Relaxed structures from a DFT study of a free-standing (101) film of 6 cation layers cut from polar orthorhombic (Pmn21) HfO2; indexed on a 3.4 × 5.1 × 3.8 Å cell, with 1 × (OH⁻ added on the positive face and H⁺ added on the negative face) per 26 Å² cell, faces named by its polarization as cut

They can include metastable forms, forms that only their symmetry keeps from distorting, and reference structures, such as a clean host or a free molecule. Many lattices were held, and may come from another functional. Learned potentials proposed many of the starting structures, and made any amorphous part.

A film (2 H, 12 Hf and 25 O atoms), relaxed in r2SCAN+rVV10:
39
Lattice="5.0933 0 0 0 5.1313 0 0 0 29.7" pbc="T T F"
H 0.5 2.895 6.981
O 1.171 2.497 7.554
O 3.774 2.65 7.672
Hf 4.924 1.506 8.896
Hf 2.507 3.586 8.862
O 3.309 0.295 9.402
O 0.781 4.764 9.628
O 1.352 2.275 10.113
O 3.855 2.74 10.15
Hf 2.792 1.227 11.377
Hf 0.291 3.705 11.404
O 3.73 4.646 12.082
O 4.394 2.037 12.32
O 1.321 0.143 12.479
O 1.76 2.708 12.596
Hf 0.433 1.461 13.947
Hf 2.832 4.01 13.899
O 3.809 0.603 14.618
O 4.545 3.21 14.628
O 1.441 5.054 15.103
O 1.849 2.506 15.162
Hf 2.847 1.116 16.431
Hf 0.448 3.702 16.441
O 4.614 1.925 17.032
O 3.791 4.5 17.099
O 1.434 0.068 17.636
O 1.865 2.631 17.734
Hf 0.459 1.464 18.911
Hf 2.804 4.041 18.976
O 4.625 3.258 19.445
O 3.707 0.754 19.452
O 1.35 5.111 20.11
O 1.794 2.54 20.376
Hf 2.886 1.053 21.377
Hf 0.291 3.736 21.356
O 3.569 4.378 21.601
O 4.557 1.97 22.025
O 1.288 0.131 22.625
H 0.568 0.802 22.719

A film (2 H, 12 Hf and 25 O atoms), relaxed in r2SCAN+rVV10:
39
Lattice="5.0933 0 0 0 5.1313 0 0 0 29.5" pbc="T T F"
H 2.014 1.992 7.013
O 1.247 2.34 7.49
O 3.742 2.647 7.618
Hf 4.916 1.519 8.799
Hf 2.492 3.594 8.845
O 3.318 0.31 9.351
O 0.78 4.756 9.545
O 1.324 2.291 10.079
O 3.854 2.757 10.095
Hf 2.786 1.251 11.323
Hf 0.279 3.722 11.353
O 3.718 4.671 12.027
O 4.373 2.072 12.283
O 1.305 0.17 12.409
O 1.748 2.732 12.548
Hf 2.839 4.022 13.845
Hf 0.431 1.479 13.894
O 3.81 0.616 14.567
O 4.547 3.227 14.582
O 1.443 5.067 15.041
O 1.85 2.519 15.113
Hf 2.841 1.129 16.38
Hf 0.46 3.719 16.39
O 4.611 1.941 16.974
O 3.798 4.514 17.051
O 1.434 0.083 17.572
O 1.866 2.643 17.689
Hf 0.425 1.478 18.842
Hf 2.838 4.045 18.919
O 3.694 0.763 19.411
O 4.636 3.26 19.394
O 1.344 5.104 20.025
O 1.759 2.529 20.377
Hf 0.334 3.813 21.331
Hf 2.716 0.97 21.378
O 3.58 4.359 21.511
O 4.487 1.971 22.107
H 0.047 1.271 22.418
O 1.22 0.141 22.487

A film (2 H, 12 Hf and 25 O atoms), relaxed in r2SCAN+rVV10:
39
Lattice="5.0933 0 0 0 5.1313 0 0 0 29.8" pbc="T T F"
H 0.517 2.959 7.021
O 1.179 2.542 7.586
O 3.746 2.59 7.776
Hf 2.525 3.631 8.935
Hf 4.982 1.538 8.966
O 0.804 4.805 9.407
O 3.4 0.305 9.767
O 1.398 2.358 10.103
O 3.931 2.817 10.268
Hf 0.282 3.914 11.397
Hf 2.849 1.422 11.506
O 1.174 0.5 12.13
O 1.865 3.105 12.342
O 3.892 4.976 12.554
O 4.322 2.419 12.69
Hf 0.272 1.094 13.967
Hf 2.991 3.651 14.005
O 2.006 1.895 14.664
O 1.259 4.498 14.672
O 3.98 0.047 15.172
O 4.393 2.597 15.239
Hf 2.989 1.408 16.5
Hf 0.297 3.993 16.493
O 2.061 3.182 17.091
O 1.234 0.614 17.154
O 3.972 5.043 17.698
O 4.404 2.48 17.799
Hf 0.248 1.07 19.036
Hf 2.999 3.645 18.973
O 2.071 1.85 19.507
O 1.154 4.357 19.511
O 3.891 5.13 20.171
O 4.334 2.569 20.438
Hf 2.831 1.371 21.417
Hf 0.333 4.057 21.438
O 1.017 0.731 21.667
O 2.004 3.139 22.083
O 3.828 4.976 22.687
H 3.108 4.306 22.779

A film (2 H, 12 Hf and 25 O atoms), relaxed in r2SCAN+rVV10:
39
Lattice="5.0933 0 0 0 5.1313 0 0 0 29.7" pbc="T T F"
H 2.001 1.99 7.021
O 1.238 2.336 7.504
O 3.734 2.645 7.632
Hf 4.906 1.515 8.812
Hf 2.482 3.589 8.859
O 3.309 0.306 9.361
O 0.771 4.752 9.563
O 1.313 2.287 10.093
O 3.843 2.752 10.108
Hf 2.776 1.245 11.335
Hf 0.268 3.716 11.368
O 3.706 4.665 12.039
O 4.363 2.065 12.294
O 1.295 0.164 12.427
O 1.736 2.727 12.561
Hf 0.42 1.476 13.908
Hf 2.822 4.02 13.859
O 3.797 0.614 14.579
O 4.532 3.223 14.596
O 1.837 2.518 15.124
O 1.428 5.066 15.059
Hf 2.837 1.13 16.392
Hf 0.437 3.715 16.404
O 4.602 1.939 16.995
O 3.78 4.513 17.062
O 1.423 0.083 17.596
O 1.854 2.645 17.696
Hf 0.449 1.479 18.874
Hf 2.794 4.055 18.936
O 3.697 0.767 19.415
O 4.614 3.272 19.407
O 1.342 5.125 20.072
O 1.786 2.555 20.338
Hf 2.877 1.067 21.339
Hf 0.282 3.752 21.318
O 3.561 4.393 21.569
O 4.549 1.983 21.982
O 1.278 0.147 22.587
H 0.558 0.817 22.679
